Relaxed structures: P4/mmm FePd(001) on Fm-3m LaS(100)

5 cells of FePd(001) on 2 of LaS(100), with [2-10] along [001]; the film is strained by −2.8% and −2.8% in the plane and +3.1% along its normal. The learned potential PET-MAD placed the film on the substrate, for up to three pairs of terminations. DFT then relaxed up to 6 Å on each side of the interface, with the rest of the substrate held and the rest of the film rigid, and the same atoms of each slab alone.

The interface (20 Fe, 8 La, 20 Pd and 8 S atoms), relaxed in r2SCAN+rVV10:
56
Lattice="4.1477 4.1477 0 -4.1477 4.1477 0 0 0 38.4" pbc="T T F"
S -0.001 0.006 6.874
S -0.001 4.153 6.874
La -2.076 2.08 7.121
La 2.072 2.08 7.121
La 0 0.004 9.918
S -2.076 2.078 9.927
S 2.072 2.078 9.927
La 0 4.152 9.918
S 0 0.004 12.819
La -2.074 2.078 12.814
La 2.073 2.078 12.814
S 0 4.151 12.929
La 0 0.003 15.728
S -2.074 2.077 15.816
S 2.074 2.077 15.816
La 0 4.151 15.909
Fe -0.883 1.704 18.143
Fe 2.448 3.267 18.143
Fe -2.446 5.034 18.143
Fe 0.885 6.597 18.142
Fe 0.001 4.15 18.404
Pd 0.001 0.002 19.968
Pd 0.832 2.475 20.126
Pd -1.674 3.32 20.126
Pd 1.676 4.981 20.126
Pd -0.829 5.825 20.126
Fe -0.819 1.651 22.016
Fe 2.5 3.329 22.016
Fe 0.001 4.15 22.03
Fe -2.497 4.971 22.016
Fe 0.822 6.649 22.016
Pd 0.001 0.002 23.928
Pd 0.831 2.491 23.928
Pd -1.658 3.321 23.928
Pd 1.66 4.98 23.928
Pd -0.828 5.809 23.928
Fe -0.828 1.661 25.847
Fe 2.49 3.321 25.847
Fe 0.001 4.15 25.847
Fe -2.487 4.98 25.847
Fe 0.831 6.639 25.847
Pd 0.001 0.002 27.766
Pd 0.831 2.491 27.766
Pd -1.658 3.321 27.766
Pd 1.66 4.98 27.766
Pd -0.828 5.809 27.766
Fe -0.828 1.661 29.685
Fe 2.49 3.321 29.685
Fe 0.001 4.15 29.685
Fe -2.487 4.98 29.685
Fe 0.831 6.639 29.685
Pd 0.001 0.002 31.604
Pd 0.831 2.491 31.604
Pd -1.658 3.321 31.604
Pd 1.66 4.98 31.604
Pd -0.828 5.809 31.604

The strained slab of P4/mmm FePd(001) alone (20 Fe and 20 Pd atoms), relaxed in r2SCAN+rVV10:
40
Lattice="4.1477 4.1477 0 -4.1477 4.1477 0 0 0 26.88" pbc="T T F"
Fe -0.818 1.653 6.735
Fe 2.5 3.312 6.735
Fe 0.012 4.141 6.735
Fe -2.477 4.971 6.735
Fe 0.841 6.63 6.735
Pd 0.841 2.482 8.633
Pd -1.647 3.312 8.633
Pd -4.136 4.141 8.633
Pd 1.671 4.971 8.633
Pd -0.818 5.801 8.633
Fe -0.818 1.653 10.564
Fe 2.5 3.312 10.564
Fe 0.012 4.141 10.564
Fe -2.477 4.971 10.564
Fe 0.841 6.63 10.564
Pd 0.841 2.482 12.481
Pd -1.647 3.312 12.481
Pd -4.136 4.141 12.481
Pd 1.671 4.971 12.481
Pd -0.818 5.801 12.481
Fe -0.818 1.653 14.399
Fe 2.5 3.312 14.399
Fe 0.012 4.141 14.399
Fe -2.477 4.971 14.399
Fe 0.841 6.63 14.399
Pd 0.841 2.482 16.318
Pd -1.647 3.312 16.318
Pd -4.136 4.141 16.318
Pd 1.671 4.971 16.318
Pd -0.818 5.801 16.318
Fe -0.818 1.653 18.237
Fe 2.5 3.312 18.237
Fe 0.012 4.141 18.237
Fe -2.477 4.971 18.237
Fe 0.841 6.63 18.237
Pd 0.841 2.482 20.156
Pd -1.647 3.312 20.156
Pd -4.136 4.141 20.156
Pd 1.671 4.971 20.156
Pd -0.818 5.801 20.156

The interface (20 Fe, 8 La, 20 Pd and 8 S atoms), relaxed in r2SCAN+rVV10:
56
Lattice="4.1477 4.1477 0 -4.1477 4.1477 0 0 0 38.4" pbc="T T F"
S -0.001 0.006 6.629
S -0.001 4.153 6.629
La -2.076 2.08 6.876
La 2.072 2.08 6.876
La 0 0.004 9.674
S -2.076 2.078 9.682
S 2.072 2.078 9.682
La 0 4.152 9.674
La -2.072 2.078 12.554
La -2.071 6.223 12.555
S 0.001 0.003 12.723
S 0.004 4.15 12.707
S -2.072 2.081 15.421
S -2.067 6.215 15.424
La 0.007 4.144 15.832
La 0 0.008 15.905
Pd -0.777 1.789 18.297
Pd 2.526 3.43 18.326
Pd -2.41 5.095 18.264
Pd 0.888 6.726 18.3
Pd 0.059 4.259 18.511
Fe 0.069 0.113 20.177
Fe 0.879 2.539 20.244
Fe -1.656 3.441 20.241
Fe -0.773 5.963 20.248
Fe 1.768 5.09 20.253
Pd 2.546 3.432 22.148
Pd 0.057 4.257 22.118
Pd -0.77 1.77 22.152
Pd -2.431 5.085 22.156
Pd 0.884 6.748 22.152
Fe 0.057 0.111 24.063
Fe 0.887 2.599 24.063
Fe -1.602 3.429 24.063
Fe 1.716 5.088 24.063
Fe -0.772 5.917 24.063
Pd -0.772 1.77 25.982
Pd 2.546 3.429 25.982
Pd 0.057 4.258 25.982
Pd -2.431 5.088 25.982
Pd 0.887 6.747 25.982
Fe 0.057 0.111 27.901
Fe 0.887 2.599 27.901
Fe -1.602 3.429 27.901
Fe 1.716 5.088 27.901
Fe -0.772 5.917 27.901
Pd -0.772 1.77 29.82
Pd 2.546 3.429 29.82
Pd 0.057 4.258 29.82
Pd -2.431 5.088 29.82
Pd 0.887 6.747 29.82
Fe 0.057 0.111 31.739
Fe 0.887 2.599 31.739
Fe -1.602 3.429 31.739
Fe 1.716 5.088 31.739
Fe -0.772 5.917 31.739

The strained slab of P4/mmm FePd(001) alone (20 Fe and 20 Pd atoms), relaxed in r2SCAN+rVV10:
40
Lattice="4.1477 4.1477 0 -4.1477 4.1477 0 0 0 26.88" pbc="T T F"
Pd -0.771 1.769 6.785
Pd 2.547 3.428 6.785
Pd 0.058 4.258 6.785
Pd -2.43 5.088 6.785
Pd 0.888 6.747 6.785
Fe 0.058 0.11 8.639
Fe 0.888 2.599 8.639
Fe -1.601 3.428 8.639
Fe 1.717 5.088 8.639
Fe -0.771 5.917 8.639
Pd -0.771 1.769 10.563
Pd 2.547 3.428 10.563
Pd 0.058 4.258 10.563
Pd -2.43 5.088 10.563
Pd 0.888 6.747 10.563
Fe 0.058 0.11 12.481
Fe 0.888 2.599 12.481
Fe -1.601 3.428 12.481
Fe 1.717 5.088 12.481
Fe -0.771 5.917 12.481
Pd -0.771 1.769 14.399
Pd 2.547 3.428 14.399
Pd 0.058 4.258 14.399
Pd -2.43 5.088 14.399
Pd 0.888 6.747 14.399
Fe 0.058 0.11 16.318
Fe 0.888 2.599 16.318
Fe -1.601 3.428 16.318
Fe 1.717 5.088 16.318
Fe -0.771 5.917 16.318
Pd -0.771 1.769 18.237
Pd 2.547 3.428 18.237
Pd 0.058 4.258 18.237
Pd -2.43 5.088 18.237
Pd 0.888 6.747 18.237
Fe 0.058 0.11 20.156
Fe 0.888 2.599 20.156
Fe -1.601 3.428 20.156
Fe 1.717 5.088 20.156
Fe -0.771 5.917 20.156
